Relaxed surfaces of NaBi15O8F32 (P1)

Miller indices refer to the conventional cell with roughly a = 11.8 Å, b = 8.0 Å, c = 8.0 Å, alpha = 94.3°, beta = 90.2°, gamma = 90.5°. A slab's termination, or an adsorbate's site, needn't be the most stable one. Unless it was free, the lattice is the bulk crystal's, which may come from another functional.

A (100) slab (15 Bi, 32 F, 1 Na and 8 O atoms), relaxed in r2SCAN+rVV10 with the first 24 atoms held:
56
Lattice="8.061 0 0 0.4983 7.9898 0 0 0 26.332" pbc="T T F"
F 0.498 5.098 10.921
F 4.286 1.005 11.063
F 1.117 2.023 11.059
F 5.46 5.935 11.055
Bi 7.122 2.981 11.513
Bi 3.329 3.275 11.459
Bi 3.408 7.023 11.466
Na 7.463 7.128 11.644
F 7.063 1.254 12.818
F 5.141 3.16 12.832
F 3.367 5.111 12.844
F 1.475 6.999 12.853
F 2.899 1.376 13.335
F 0.988 3.396 13.314
F 7.192 5.395 13.336
F 5.192 7.318 13.341
Bi 1.003 5.433 14.594
Bi 4.737 1.253 14.711
Bi 0.961 1.566 14.741
Bi 5.271 5.48 14.743
F 8.053 7.449 15.039
F 6.882 2.716 15.083
F 3.752 3.444 15.13
F 3.154 6.55 15.104
F 1.584 0.448 7.359
F 5.208 3.211 7.517
F 3.178 5.297 7.535
F 7.169 1.127 7.555
Bi 5.108 1.459 8.82
F 0.247 3.257 8.772
Bi 4.965 5.215 8.819
Bi 1.24 5.565 8.907
F 7.204 6.505 8.869
Bi 0.667 1.213 8.968
F 2.608 2.148 9.074
F 4.232 7.349 9.16
O 1.59 7.465 9.938
O 6.944 1.295 10.072
O 5.101 3.28 10.113
O 3.086 5.14 10.146
O 2.87 1.159 15.993
O 1.196 3.371 16.016
O 7.181 5.232 16.021
O 5.458 7.348 15.994
F 0.226 1.119 16.915
F 5.194 1.943 16.937
F 4.563 5.08 16.982
F 1.414 6.083 16.96
Bi 3.002 3.003 17.33
Bi 7.426 3.401 17.313
Bi 7.303 7.019 17.346
Bi 3.636 7.324 17.351
F 2.886 1.2 18.628
F 1.148 3.348 18.633
F 5.424 7.306 18.644
F 7.264 5.258 18.658

A (100) slab (15 Bi, 32 F, 1 Na and 8 O atoms), relaxed in r2SCAN+rVV10 with the first 24 atoms held:
56
Lattice="8.061 0 0 0.4983 7.9898 0 0 0 26.2224" pbc="T T F"
F 0.163 0.899 10.932
F 5.286 1.868 10.991
F 4.59 4.841 11.04
F 1.498 5.928 11.021
Bi 3.195 2.81 11.422
Bi 7.43 3.127 11.363
Bi 7.432 6.838 11.418
Bi 3.665 7.037 11.469
F 3.496 0.951 12.752
F 7.708 4.983 12.8
F 5.529 6.756 12.797
F 1.186 2.351 13.018
F 7.005 1.209 13.442
F 5.048 3.196 13.394
F 3.217 5.298 13.386
F 1.496 7.675 13.37
Bi 0.638 1.248 14.838
Bi 5.047 1.381 14.814
Bi 5.038 5.228 14.815
Bi 1.184 5.619 14.874
F 8.097 3.318 15.029
F 7.217 6.601 15.004
F 2.615 2.069 15.073
F 4.219 7.321 15.14
F 2.952 0.996 7.494
F 1.241 3.167 7.516
F 7.271 5.049 7.493
F 5.445 7.121 7.48
Bi 4.733 1.002 8.779
Bi 1.088 1.378 8.809
Bi 0.992 5.057 8.78
Bi 5.37 5.348 8.794
F 6.975 2.492 9.134
F 3.231 6.323 9.113
F 8.142 7.239 9.074
F 3.816 3.243 9.172
O 2.913 0.999 10.121
O 7.219 5.026 10.131
O 5.516 7.172 10.114
O 1.231 3.212 10.18
O 1.657 7.544 15.95
O 6.936 1.199 15.982
O 3.136 4.971 15.964
O 5.145 3.188 16.117
F 0.543 5.231 16.91
F 1.066 2.072 16.972
F 5.518 5.884 17.008
F 4.249 0.944 17.061
Na 7.389 7.175 17.349
Bi 6.932 2.839 17.532
Bi 3.289 3.39 17.464
Bi 3.371 7.136 17.459
F 6.685 1.082 18.599
F 5.081 3.401 18.746
F 2.975 5.205 18.687
F 2.009 0.346 18.91

A (001) slab (30 Bi, 64 F, 2 Na and 16 O atoms), relaxed in r2SCAN+rVV10 with the first 44 atoms held:
112
Lattice="8.0053 0 0 0.2024 11.8641 0 0 0 29.2967" pbc="T T F"
Bi 4.702 4.726 11.699
Bi 0.687 10.587 11.694
F 2.598 9.209 11.782
Bi 4.432 10.595 11.848
Bi 0.454 4.681 11.906
F 6.539 3.4 12.125
F 4.237 6.926 12.287
F 0.137 1.014 12.467
F 6.638 10.999 12.942
F 2.589 5.118 12.963
Bi 2.175 1.346 13.413
Bi 6.363 7.354 13.403
F 4.201 2.768 13.539
F 0.281 8.724 13.47
O 4.141 0.08 13.614
Bi 6.013 1.348 13.661
Bi 2.111 7.324 13.673
F 4.434 9.235 13.673
F 0.619 3.366 13.794
F 5.512 5.173 13.842
O 0.216 6.035 13.753
F 1.645 11.013 13.806
F 0.668 1.172 15.503
F 4.769 6.997 15.455
O 6.031 0.153 15.584
F 6.063 2.735 15.617
O 2.245 6.027 15.574
F 2.076 8.744 15.585
Bi 0.419 4.76 15.678
F 6.217 9.264 15.71
Na 0.33 10.438 15.735
Bi 4.49 10.569 15.652
Bi 4.122 4.815 15.906
F 2.253 3.38 16.078
F 7.978 7.047 16.329
F 3.89 1.155 16.586
F 6.296 5.254 16.834
F 2.287 11.169 16.95
Bi 5.919 1.351 17.315
Bi 1.921 7.501 17.46
Bi 1.522 1.317 17.588
F 3.955 8.781 17.563
Bi 5.784 7.355 17.66
F 7.456 2.823 17.76
F 6.149 6.514 7.468
F 6.956 9.462 7.498
F 2.456 0.179 7.58
O 2.961 5.967 7.624
F 2.837 8.903 7.623
F 6.721 2.97 7.673
F 2.872 3.246 7.654
Na 1.064 10.286 7.794
Bi 1.191 4.641 7.892
Bi 4.764 4.826 7.865
Bi 5.114 10.436 7.965
F 5.044 0.879 8.295
F 0.732 6.906 8.323
O 7.824 0.308 8.458
F 0.864 2.762 9.225
F 4.876 8.576 9.15
Bi 2.677 7.509 9.256
F 7.405 4.938 9.438
Bi 2.58 1.174 9.507
Bi 6.672 1.808 9.464
F 3.563 10.775 9.542
O 0.616 0.155 9.685
F 4.748 3.299 9.665
O 4.795 5.96 9.689
Bi 6.683 7.171 9.679
F 2.052 4.967 9.823
F 0.923 9.129 9.765
F 6.163 10.758 9.766
F 5.116 0.961 11.313
F 1.18 6.858 11.415
F 6.39 8.652 11.546
O 2.354 0.033 11.566
F 2.246 2.707 11.591
O 6.583 6.003 11.655
O 3.966 6.005 17.744
F 4.804 3.142 17.836
O 7.586 0.269 17.917
F 1.183 5.241 17.924
F 0.354 9.29 17.87
F 5.3 11.145 17.868
F 5.004 1.219 19.411
O 1.78 0.094 19.585
F 0.645 7.139 19.589
F 5.878 8.781 19.646
F 1.705 2.838 19.661
O 5.897 6.112 19.654
Bi 8.097 10.704 19.738
Bi 4.03 4.887 19.768
F 3.36 7.076 20.065
F 1.934 9.28 20.097
Bi 3.941 10.538 20.095
Bi 7.895 4.596 20.205
F 7.468 1.18 20.44
F 5.872 3.482 20.396
F 1.958 5.205 21.032
F 6.05 11.107 21.019
Bi 1.688 1.354 21.391
Bi 5.892 7.343 21.448
O 3.616 0.273 21.541
Bi 5.422 1.487 21.533
F 3.685 2.855 21.536
Bi 1.516 7.423 21.503
F 7.791 8.815 21.597
O 7.686 6.173 21.762
F 3.928 9.218 21.786
F 8.023 3.342 21.927
F 4.575 5.552 21.884
F 0.937 11.241 21.884

A (1-11) slab (45 Bi, 96 F, 3 Na and 24 O atoms), relaxed in r2SCAN+rVV10 with the first 64 atoms held:
168
Lattice="11.0013 0 0 5.2589 13.1904 0 0 0 30.5017" pbc="T T F"
F 2.878 6.631 12.03
F 5.546 13.116 12.048
F 8.532 6.681 12.086
F 5.956 0.252 12.561
F 4.959 2.491 12.717
F 10.564 2.492 12.729
F 7.644 8.993 12.676
F 13.197 8.983 12.724
Bi 8.364 3.186 13.217
Bi 2.851 3.264 13.27
Bi 5.522 9.751 13.329
Bi 11.075 9.752 13.319
F 3.276 0.655 13.493
F 8.704 0.783 13.502
F 5.706 7.357 13.623
F 11.199 7.448 13.603
F 12.632 11.411 13.691
F 7.058 11.465 13.691
F 4.064 4.975 13.806
F 9.724 5.013 13.824
F 12.36 5.025 13.876
F 7.052 5.054 13.888
F 15.275 11.621 14.019
F 10.028 11.963 14.218
Bi 10.788 0.86 14.404
Bi 7.864 7.241 14.404
Bi 5.193 0.914 14.463
Bi 13.468 7.416 14.498
O 6.772 2.242 14.71
O 3.983 9.097 14.934
O 9.479 9.166 14.907
O 1.267 2.571 15.025
O 3.997 2.536 15.085
O 9.531 2.655 15.147
O 6.698 9.223 15.142
O 12.226 9.218 15.186
Bi 11.031 4.331 15.589
Bi 8.215 10.818 15.648
Bi 13.789 10.933 15.643
Na 5.534 4.587 15.691
F 11.834 13.14 15.836
F 9.485 0.132 16.173
F 4.057 0.208 16.203
F 6.605 6.715 16.2
F 9.334 6.706 16.232
F 12.115 6.725 16.224
F 1.268 0.189 16.274
F 3.834 6.777 16.315
F 7.761 4.198 16.546
F 2.336 4.353 16.54
F 5.019 10.913 16.585
Bi 7.854 2.019 16.653
F 10.379 10.847 16.696
Bi 2.586 2.012 16.776
Bi 10.645 8.548 16.758
Bi 5.224 8.565 16.787
F 5.747 2.484 17.314
F 8.338 9.19 17.295
F 13.992 9.24 17.351
F 11.416 2.81 17.826
F 13.104 11.552 17.941
F 10.419 5.05 17.982
F 5.023 5.051 17.995
F 7.655 11.542 17.99
F 13.116 6.065 7.347
F 7.805 6.279 7.436
F 5.484 11.904 7.372
F 10.451 13.114 7.5
Bi 2.855 0.471 8.109
Bi 11.135 7.036 8.076
Bi 5.697 7.058 8.112
F 8.534 11.425 8.1
F 5.728 4.898 8.204
Bi 8.236 0.691 8.266
F 11.132 4.729 8.348
F 12.62 8.69 8.343
F 14.012 11.478 8.301
F 7.16 8.756 8.455
F 1.51 2.357 8.627
F 4.071 2.393 8.641
F 6.774 2.407 8.586
F 9.942 8.99 8.738
F 9.339 2.445 8.776
F 4.661 9.562 8.835
Bi 2.258 4.532 9.079
Bi 10.534 11.483 9.111
Bi 8.035 4.838 9.188
Bi 4.951 11.568 9.301
O 4.066 6.629 9.614
O 6.604 12.886 9.556
O 9.54 6.508 9.672
O 6.817 0.048 9.765
O 4.07 0.036 9.876
O 9.615 0.078 9.852
O 6.788 6.593 9.922
O 12.259 6.566 9.859
Bi 5.48 1.877 10.324
Bi 13.741 8.202 10.335
Bi 8.367 8.368 10.31
Na 11.038 2.01 10.465
F 6.309 10.62 10.67
F 9.229 10.727 10.782
F 6.574 4.109 10.85
F 12.091 4.091 10.885
F 3.836 4.165 10.943
F 14.761 10.839 10.946
F 9.305 4.247 11.079
F 11.929 10.942 11.062
F 2.364 1.616 11.278
F 7.8 1.784 11.298
F 10.615 8.317 11.294
F 4.912 8.277 11.397
Bi 5.151 5.983 11.53
Bi 7.639 12.633 11.511
Bi 10.712 6.001 11.595
Bi 13.319 12.658 11.637
Bi 2.81 5.813 18.49
Bi 8.36 5.773 18.587
Bi 5.541 12.336 18.634
F 3.177 3.361 18.722
Bi 11.01 12.291 18.661
F 8.505 3.255 18.756
F 5.676 9.957 18.85
F 11.18 9.898 18.86
F 4.24 7.514 19.028
F 9.609 7.553 18.972
F 1.732 0.819 19.15
F 7.151 0.839 19.072
F 6.927 7.627 19.249
F 12.565 7.59 19.239
F 9.858 0.942 19.355
F 4.418 0.963 19.441
Bi 5.277 3.399 19.582
Bi 13.378 9.804 19.76
Bi 7.901 9.876 19.776
Bi 10.58 3.383 19.85
O 12.319 4.89 20.041
O 6.68 5.14 20.207
O 14.935 11.664 20.239
O 9.436 11.644 20.254
O 9.37 5.129 20.445
O 3.952 5.289 20.484
O 6.675 11.732 20.476
O 12.142 11.713 20.456
Na 10.904 7.28 20.832
Bi 8.495 0.221 21.021
Bi 5.648 6.948 21.032
Bi 3.025 0.142 21.087
F 3.493 2.797 21.338
F 9.471 9.264 21.407
F 6.543 2.831 21.473
F 12.1 9.231 21.461
F 3.917 9.265 21.453
F 6.585 9.288 21.481
F 9.156 2.619 21.564
Bi 2.426 4.602 21.721
F 7.752 6.88 21.834
F 10.669 0.207 21.947
F 5.168 0.133 22.017
Bi 7.846 4.577 21.979
Bi 5.08 11.146 21.999
Bi 10.656 11.065 22.015
F 11.869 3.356 22.192
F 12.616 6.369 22.336
F 5.753 5.447 22.674
F 8.413 11.722 22.662
F 13.897 11.815 22.66
F 3.155 4.434 23.543

A (11-1) slab (45 Bi, 96 F, 3 Na and 24 O atoms), relaxed in r2SCAN+rVV10 with the first 64 atoms held:
168
Lattice="11.0013 0 0 5.3402 13.2693 0 0 0 30.0912" pbc="T T F"
F 13.101 10.444 12.079
F 4.919 3.723 12.213
F 10.56 3.851 12.198
F 7.677 10.543 12.198
F 14.076 8.089 12.644
F 5.706 1.416 12.808
F 8.503 8.16 12.752
F 11.199 1.487 12.868
Bi 7.864 0.726 13.191
Bi 2.466 0.758 13.388
Bi 4.992 7.477 13.44
Bi 10.586 7.491 13.361
F 7.644 3.163 13.53
F 6.374 5.8 13.509
F 2.195 3.119 13.552
F 4.758 9.822 13.629
F 10.363 9.813 13.637
F 9.284 5.644 13.859
F 3.856 5.666 13.939
F 6.454 12.237 13.889
F 11.946 12.25 13.867
F 14.674 12.219 13.879
F 12.069 5.598 13.966
F 9.174 12.196 13.985
Bi 5.522 3.106 14.529
Bi 11.075 3.114 14.524
Bi 8.163 9.848 14.485
O 6.57 8.089 14.644
Bi 13.651 9.853 14.579
O 3.983 1.434 14.987
O 9.479 1.498 15.025
O 3.796 7.97 15.105
O 12.068 8.039 15.097
O 1.225 1.308 15.235
O 6.698 1.346 15.213
O 9.33 7.993 15.238
Bi 7.653 6.411 15.649
Bi 13.386 6.309 15.719
Bi 10.564 12.909 15.691
Bi 15.985 12.922 15.66
F 1.631 3.828 16.067
F 7.058 3.861 16.11
F 12.159 10.444 16.346
F 9.523 10.478 16.304
F 14.864 10.469 16.263
F 4.273 3.696 16.433
F 5.546 6.17 16.421
F 6.851 10.452 16.376
F 13.679 12.886 16.497
F 8.331 12.872 16.57
Bi 8.215 1.915 16.787
F 10.028 3.746 16.825
Bi 10.83 8.662 16.837
Bi 2.788 1.989 16.875
F 11.215 5.961 16.991
Na 5.333 8.736 17.102
F 7.559 7.822 17.314
F 10.379 1.101 17.447
F 5.019 1.229 17.433
F 13.137 7.92 17.433
F 8.535 5.467 17.878
F 2.962 5.537 17.986
F 5.505 12.063 18.042
F 10.998 12.134 18.102
F 11.239 4.224 7.542
F 7.274 10.997 7.487
F 13.946 11.045 7.499
F 5.587 4.222 7.566
F 9.994 12.25 7.877
F 7.71 5.653 8.146
Bi 7.976 3.402 8.248
Bi 2.482 3.531 8.187
F 13.266 5.754 8.166
Bi 10.604 10.06 8.179
Bi 5.215 10.182 8.246
F 5.025 12.353 8.518
F 12.109 8.266 8.609
F 3.882 1.635 8.667
F 6.722 1.557 8.747
F 9.392 1.582 8.745
F 1.237 1.721 8.696
F 6.604 8.251 8.705
F 9.503 8.157 8.798
Bi 8.131 12.396 9.146
Bi 5.676 5.713 9.175
Bi 11.154 5.794 9.162
F 3.906 8.173 9.223
Bi 13.672 12.385 9.253
O 12.093 10.728 9.542
O 9.511 4.063 9.719
O 9.202 10.584 9.697
O 3.982 4.128 9.781
O 6.484 10.571 9.948
O 6.755 3.942 9.96
O 12.27 4.055 9.968
O 14.793 10.65 10.051
Bi 5.172 2.114 10.396
Bi 10.752 2.243 10.409
Bi 7.948 8.877 10.42
Bi 13.217 9.037 10.405
F 7.227 6.432 10.721
F 12.733 6.602 10.728
F 9.561 13.128 10.748
F 15.098 13.123 11.043
F 6.78 13.002 11.146
F 9.93 6.273 11.172
F 11.168 8.769 11.237
F 12.403 13.077 11.155
F 8.543 2.246 11.328
F 2.903 2.262 11.277
Bi 2.851 4.577 11.618
Bi 8.392 4.626 11.642
F 4.579 6.326 11.603
Bi 5.413 11.326 11.704
F 5.773 8.536 11.793
Na 10.888 11.368 11.846
Bi 5.051 4.847 18.541
Bi 7.604 11.37 18.455
Bi 13.154 11.443 18.606
F 11.835 3.201 18.739
Bi 10.416 4.86 18.689
F 7.731 0.504 18.835
F 2.1 0.571 18.793
F 4.776 7.249 18.77
F 10.207 7.204 18.832
F 3.746 3.061 19.035
F 11.733 9.735 19.014
F 6.291 9.671 19.11
F 6.537 3.013 19.249
F 9.261 3.087 19.154
F 9.05 9.59 19.235
F 14.408 9.46 19.405
Bi 13.716 7.255 19.708
Bi 10.952 0.517 19.827
O 12.092 5.512 19.809
Bi 5.463 0.554 19.855
Bi 8.101 7.326 19.853
O 9.221 5.394 20.345
O 6.557 5.494 20.266
O 14.79 12.025 20.276
O 9.299 12.095 20.255
O 3.813 5.428 20.417
O 6.517 12.011 20.461
O 12.069 11.979 20.499
Bi 2.067 3.787 20.88
Bi 7.76 3.745 21.02
Bi 10.387 10.293 21.004
F 12.252 7.988 21.088
Bi 4.981 10.336 21.084
F 10.983 3.662 21.337
F 1.373 1.242 21.415
F 3.972 7.837 21.41
F 9.44 7.905 21.447
F 4.008 1.131 21.531
F 6.857 1.174 21.509
F 9.504 1.062 21.561
F 6.604 7.8 21.579
F 5.543 3.717 21.862
Na 10.941 6.226 21.862
F 8.208 10.333 21.855
Bi 5.382 5.95 22.016
F 13.848 10.339 22.049
Bi 8.075 12.592 21.976
Bi 13.573 12.563 22.043
F 12.968 5.195 22.461
F 7.534 5.26 22.683
F 4.919 11.836 22.703
F 10.293 11.772 22.696
